Relaxed surfaces of ZnF2 (P42/mnm)

Miller indices refer to the conventional cell with roughly a = 4.7 Å, c = 3.1 Å. A slab's termination, or an adsorbate's site, needn't be the most stable one. Unless it was free, the lattice is the bulk crystal's, which may come from another functional.

A (110) slab (20 F and 10 Zn atoms), relaxed in r2SCAN+rVV10:
30
Lattice="3.1216 0 0 0 6.62 0 0 0 29.7894" pbc="T T F"
F 0 0 6.97
Zn 1.561 0 8.104
F 1.561 2.081 8.145
F 1.561 4.539 8.145
Zn 0 3.31 8.362
F 0 0 9.541
F 0 3.31 10.316
Zn 0 0 11.533
F 1.561 1.314 11.58
Zn 1.561 3.31 11.636
F 1.561 5.306 11.58
F 0 3.31 12.907
F 0 0 13.573
Zn 1.561 0 14.895
F 1.561 2.006 14.895
Zn 0 3.31 14.895
F 1.561 4.614 14.895
F 0 0 16.216
F 0 3.31 16.882
F 1.561 1.314 18.209
Zn 1.561 3.31 18.154
F 1.561 5.306 18.209
Zn 0 0 18.257
F 0 3.31 19.473
F 0 0 20.248
Zn 0 3.31 21.427
F 1.561 2.081 21.644
F 1.561 4.539 21.644
Zn 1.561 0 21.686
F 0 0 22.82

A (100) slab (12 F and 6 Zn atoms), relaxed in r2SCAN+rVV10:
18
Lattice="3.1216 0 0 0 4.681 0 0 0 27.4878" pbc="T T F"
F 0 3.037 6.91
Zn 1.561 2.427 7.868
F 0 1.305 8.685
F 1.561 3.714 9.385
Zn 0 0.046 10.229
F 1.561 1.025 11.092
F 0 3.364 11.706
Zn 1.561 2.389 12.572
F 0 1.418 13.444
F 1.561 3.758 14.043
Zn 0 0.048 14.916
F 1.561 1.024 15.782
F 0 3.366 16.395
Zn 1.561 2.386 17.259
F 0 1.373 18.102
F 1.561 3.645 18.803
Zn 0 0.087 19.62
F 1.561 0.696 20.578

A (210) slab (20 F and 10 Zn atoms), relaxed in r2SCAN+rVV10 with the first 12 atoms held:
30
Lattice="3.1216 0 0 0 10.4671 0 0 0 25.0108" pbc="T T F"
Zn 1.561 1.047 10.523
F 1.561 2.949 11.157
F 0 7.74 11.378
Zn 0 4.187 11.569
F 0 0.634 11.76
F 1.561 5.425 11.982
Zn 1.561 7.327 12.616
F 1.561 9.229 13.25
F 0 3.553 13.472
Zn 0 0 13.663
F 0 6.914 13.854
F 1.561 1.238 14.075
F 1.561 1.001 6.758
F 0 5.63 7.24
Zn 0 1.979 7.376
F 1.561 3.256 7.764
Zn 1.561 5.214 8.297
F 1.561 7.282 8.914
F 0 1.375 9.293
Zn 0 8.325 9.496
F 0 4.891 9.699
F 1.561 9.599 9.777
Zn 1.561 3.107 14.806
F 1.561 5.118 15.522
F 0 9.751 15.545
Zn 0 6.309 15.712
F 0 2.796 15.933
F 1.561 7.433 16.396
Zn 1.561 9.434 16.872
F 0 9.475 17.997

A (301) slab (32 F and 16 Zn atoms), relaxed in r2SCAN+rVV10:
48
Lattice="4.681 0 0 0 10.4696 0 0 0 23.9646" pbc="T T F"
F 3.49 1.679 7.01
F 1.634 4.779 6.95
F 3.532 6.914 7.01
F 0.706 10.013 6.95
Zn 2.471 3.161 7.379
Zn 4.55 8.396 7.379
Zn 4.635 0.738 8.36
Zn 2.386 5.973 8.36
F 1.041 2.449 8.503
F 1.299 7.684 8.503
F 3.533 4.299 8.61
F 3.488 9.534 8.61
F 1.246 0.032 9.805
F 1.095 5.267 9.805
F 3.632 1.764 9.875
F 3.389 6.998 9.875
Zn 0.049 3.496 9.965
Zn 2.291 8.731 9.965
Zn 2.302 1.045 11.216
Zn 0.039 6.279 11.216
F 1.35 2.832 11.283
F 0.99 8.067 11.283
F 3.726 4.524 11.385
F 3.296 9.759 11.385
F 0.955 0.366 12.579
F 1.385 5.601 12.579
F 3.331 2.058 12.682
Zn 2.379 3.845 12.749
F 3.691 7.293 12.682
Zn 4.642 9.08 12.749
Zn 4.632 1.394 14
Zn 2.39 6.629 14
F 1.049 3.126 14.089
F 1.292 8.361 14.089
F 3.435 4.858 14.16
F 3.586 10.093 14.16
F 1.148 0.591 15.355
F 1.193 5.826 15.355
F 3.64 2.441 15.461
F 3.382 7.676 15.461
Zn 0.046 4.152 15.604
Zn 2.295 9.387 15.604
Zn 2.21 1.729 16.586
Zn 0.131 6.964 16.586
F 3.047 0.111 17.015
F 1.191 3.211 16.954
F 3.975 5.346 17.015
F 1.149 8.446 16.954

A (110) slab (28 F and 14 Zn atoms), relaxed in r2SCAN+rVV10 with the first 8 atoms held:
42
Lattice="3.1216 0 0 0 6.62 0 0 0 36.4094" pbc="T T F"
F 0 0 16.199
F 0 3.31 16.9
Zn 0 0 18.205
F 1.561 1.305 18.205
Zn 1.561 3.31 18.205
F 1.561 5.315 18.205
F 0 3.31 19.509
F 0 0 20.21
F 0 0 6.963
Zn 1.561 0 8.097
F 1.561 2.081 8.151
F 1.561 4.539 8.151
Zn 0 3.31 8.373
F 0 0 9.535
F 0 3.31 10.326
Zn 0 0 11.523
F 1.561 1.313 11.58
F 1.561 5.307 11.58
Zn 1.561 3.31 11.65
F 0 3.31 12.921
F 0 0 13.562
Zn 1.561 0 14.873
F 1.561 2.004 14.897
Zn 0 3.31 14.917
F 1.561 4.616 14.897
Zn 1.561 0 21.537
F 1.561 2.004 21.512
Zn 0 3.31 21.493
F 1.561 4.616 21.512
F 0 0 22.847
F 0 3.31 23.489
F 1.561 1.313 24.829
Zn 1.561 3.31 24.759
F 1.561 5.307 24.829
Zn 0 0 24.886
F 0 3.31 26.083
F 0 0 26.875
Zn 0 3.31 28.037
Zn 1.561 0 28.312
F 1.561 2.081 28.259
F 1.561 4.539 28.259
F 0 0 29.446
